Relaxed surfaces of Rb3Al11O18 (P-3m1)

Miller indices refer to the conventional cell with roughly a = 5.6 Å, c = 14.0 Å. A slab's termination, or an adsorbate's site, needn't be the most stable one. Unless it was free, the lattice is the bulk crystal's, which may come from another functional.

A (11-23) slab (55 Al, 90 O and 15 Rb atoms), relaxed in r2SCAN+rVV10 with the first 59 atoms held:
160
Lattice="9.6568 0 0 4.8284 16.3258 0 0 0 28.777" pbc="T T F"
Al 6.438 5.719 12.32
Al 8.047 11.113 12.292
Rb 1.609 0.531 12.472
O 8.047 0.648 12.542
O 5.583 8.977 12.539
O 7.236 14.142 12.462
O 12.064 14.129 12.482
O 6.337 11.581 12.571
O 11.266 11.672 12.626
O 4.814 6.378 12.714
O 9.657 6.419 12.738
O 10.411 8.888 12.689
Rb 4.828 1.737 13.191
Al 11.273 7.127 13.16
Al 12.869 12.673 13.223
O 4.828 13.38 13.645
O 4.074 10.912 13.694
O 9.671 13.421 13.669
O 1.609 2.826 13.841
O 3.219 8.127 13.757
O 8.148 8.218 13.811
O 8.902 10.823 13.843
Rb 8.047 2.942 13.91
O 2.421 5.67 13.901
O 7.25 5.658 13.921
Al 6.438 8.687 14.091
Al 8.047 14.081 14.062
Al 4.02 6.415 14.352
Al 8.849 6.41 14.362
Al 9.657 9.186 14.388
Al 5.636 11.956 14.425
Al 10.465 11.962 14.415
Al 1.609 4.291 14.715
Al 3.219 9.685 14.686
O 10.411 7.549 14.934
O 7.236 12.701 14.876
O 12.064 12.714 14.856
Rb 11.266 15.429 14.867
O 8.047 15.546 14.936
O 6.438 10.244 15.02
O 11.166 10.153 14.966
O 4.828 4.991 15.132
O 9.643 4.95 15.108
O 5.583 7.46 15.083
Rb 9.657 0.309 15.586
Al 6.445 5.699 15.554
Al 8.041 11.245 15.617
O 9.657 11.952 16.039
O 8.902 9.484 16.088
O 4.842 11.993 16.063
O 6.438 1.398 16.235
O 8.047 6.699 16.151
O 3.32 6.79 16.206
O 4.074 9.395 16.238
Rb 3.219 1.514 16.305
O 2.421 4.23 16.315
O 7.25 4.242 16.295
Al 11.266 7.259 16.485
Al 12.876 12.653 16.457
Rb 2.4 3.831 7.816
O 9.921 9.459 7.802
Al 11.337 9.799 8.65
O 4.425 13.395 8.798
O 12.832 10.789 8.906
O 4.769 0.151 9.013
Rb 8.018 5.959 8.968
O 7.248 8.56 9.048
O 2.556 8.334 9.062
O 8.228 11.127 9.05
Al 8.816 9.302 9.191
O 9.089 13.745 9.199
Al 3.166 0.503 9.426
O 10.972 5.491 9.387
Al 6.64 11.446 9.564
Al 3.949 9.293 9.723
Al 9.651 12.113 9.698
Al 5.494 14.42 9.677
Al 10.385 15.027 9.707
O 6.981 15.426 9.727
O 2.593 2.027 9.824
Al 12.953 12.447 9.753
Rb 6.776 1.93 10.031
Al 11.225 7.074 9.963
O 12.012 15.592 10.046
O 10.466 10.448 10.138
O 11.265 12.926 10.069
O 9.658 7.916 10.232
O 5.501 10.311 10.201
O 4.848 7.884 10.34
O 6.539 13.024 10.301
Al 6.518 8.516 10.66
Al 8.082 14.057 10.784
O 4.814 14.818 11.24
Rb 3.501 4.4 11.287
Rb 9.889 3.875 11.391
O 3.294 9.638 11.437
O 7.98 9.582 11.392
O 4.094 12.219 11.421
O 8.939 12.35 11.365
O 9.607 14.891 11.355
O 6.437 4.22 11.488
O 2.44 7.083 11.528
O 7.282 7.064 11.453
Al 12.812 15.516 11.618
Al 11.24 10.145 11.733
Al 8.857 7.903 11.911
Al 4.048 7.841 11.997
Al 4.824 10.612 12.033
Al 5.638 13.381 12.083
Al 10.473 13.422 12.064
Al 4.021 4.989 16.716
Al 8.831 4.952 16.75
Al 4.823 7.769 16.764
Al 5.598 10.548 16.797
Al 10.449 10.513 16.905
Al 8.075 8.234 17.061
O 12.923 14.214 17.148
Al 6.501 2.846 17.168
O 7.211 11.27 17.244
O 5.555 6.141 17.336
O 6.358 8.716 17.343
O 12.033 11.312 17.318
O 9.703 3.464 17.416
O 10.373 6.013 17.398
O 11.318 8.785 17.407
O 4.841 3.547 17.535
Rb 8.973 14.508 17.537
Al 1.571 4.286 18.004
Al 3.112 9.922 18.185
O 1.936 0.112 18.306
O 3.109 5.327 18.471
O 9.621 10.427 18.536
O 4.806 10.472 18.453
Rb 5.753 13.775 18.549
O 8.045 5.453 18.648
O 8.864 7.91 18.647
O 4.163 8.031 18.594
Rb 7.676 0.033 18.743
O 7.291 2.785 18.733
Al 8.053 11.277 18.826
O 2.647 2.908 19.015
Al 6.356 5.901 19.014
Al 8.929 3.295 19.08
Al 4.139 3.911 19.102
Al 9.663 6.235 19.072
Al 5.7 9.047 19.065
Al 1.568 1.493 19.162
Al 3.028 6.897 19.24
Al 10.482 9.018 19.505
O 8.266 12.788 19.525
O 10.203 4.608 19.569
O 11.085 7.207 19.722
O 7.081 9.991 19.715
O 9.699 1.875 19.787
O 12.028 9.786 19.763
O 6.497 7.543 19.868
O 5.208 4.965 19.958
Al 7.978 8.556 20.141
O 9.41 8.948 20.949
Rb 10.473 11.902 20.937

A (10-10) slab (33 Al, 54 O and 9 Rb atoms), relaxed in r2SCAN+rVV10 with the first 43 atoms held:
96
Lattice="5.5754 0 0 0 14.0211 0 0 0 31.1969" pbc="T T F"
O 2.788 12.895 12.678
Al 0 0.581 12.778
Al 2.788 2.398 12.785
Al 0 4.037 12.778
O 0 5.743 12.778
Rb 0 8.414 12.778
O 0 12.789 12.778
O 1.406 3.269 13.59
O 4.169 3.269 13.59
O 1.382 10.752 13.576
O 4.194 10.752 13.576
O 2.788 1.233 14.388
Rb 2.788 5.607 14.388
O 2.788 8.279 14.388
Al 2.788 9.984 14.388
Al 0 11.623 14.381
Al 2.788 13.44 14.388
O 0 1.126 14.489
Al 1.4 2.398 15.189
Al 4.176 2.398 15.189
O 1.307 12.895 15.243
O 4.269 12.895 15.243
Al 0 0 15.997
O 0 3.221 15.997
O 2.788 3.269 15.983
Rb 0 7.011 15.997
O 0 10.8 15.997
O 2.788 10.752 16.011
O 1.307 1.126 16.752
O 4.269 1.126 16.752
Al 1.4 11.623 16.805
Al 4.176 11.623 16.805
O 0 12.895 17.506
Al 2.788 0.581 17.607
Al 0 2.398 17.613
Al 2.788 4.037 17.607
O 2.788 5.743 17.607
Rb 2.788 8.414 17.607
O 2.788 12.789 17.607
O 1.382 3.269 18.418
O 4.194 3.269 18.418
O 1.406 10.752 18.405
O 4.169 10.752 18.405
Rb 2.788 8.898 7.411
O 1.407 10.826 8.671
O 4.168 10.826 8.671
Al 0 10.107 9.463
Al 2.788 11.44 9.522
O 0 1.211 9.579
O 0 8.389 9.627
O 2.788 1.238 9.712
Al 0 13.493 9.769
Rb 0 5.812 9.901
Al 1.394 2.203 10.432
Al 4.181 2.203 10.432
O 1.517 12.896 10.358
O 4.058 12.896 10.358
O 0 3.26 10.997
O 2.788 3.223 11.106
Al 2.788 14.003 11.117
Rb 2.788 8.005 11.2
O 0 10.815 11.154
O 2.788 10.783 11.19
O 1.473 1.101 11.931
O 4.103 1.101 11.931
Al 1.389 11.618 12.009
Al 4.186 11.618 12.009
O 0 8.329 18.813
O 0 1.249 19.141
Al 0 9.984 19.247
Al 2.788 11.56 19.224
Al 0 13.49 19.189
O 2.788 1.148 19.253
Rb 0 5.773 19.731
O 1.479 12.863 19.941
O 4.096 12.863 19.941
Al 1.394 2.38 20.034
Al 4.181 2.38 20.034
Al 2.788 13.961 20.72
O 0 3.144 20.943
O 2.788 10.823 20.889
O 2.788 3.159 20.952
O 0 10.774 20.962
O 1.479 0.991 21.374
O 4.096 0.991 21.374
Al 1.368 11.871 21.551
Al 4.208 11.871 21.551
O 2.788 12.827 22.215
Al 0 0.792 22.444
Al 2.788 2.059 22.425
O 0 12.913 22.367
Al 0 3.427 22.783
O 0 5.09 23.094
O 1.271 2.281 23.349
O 4.305 2.281 23.349
Rb 2.788 5.448 23.514
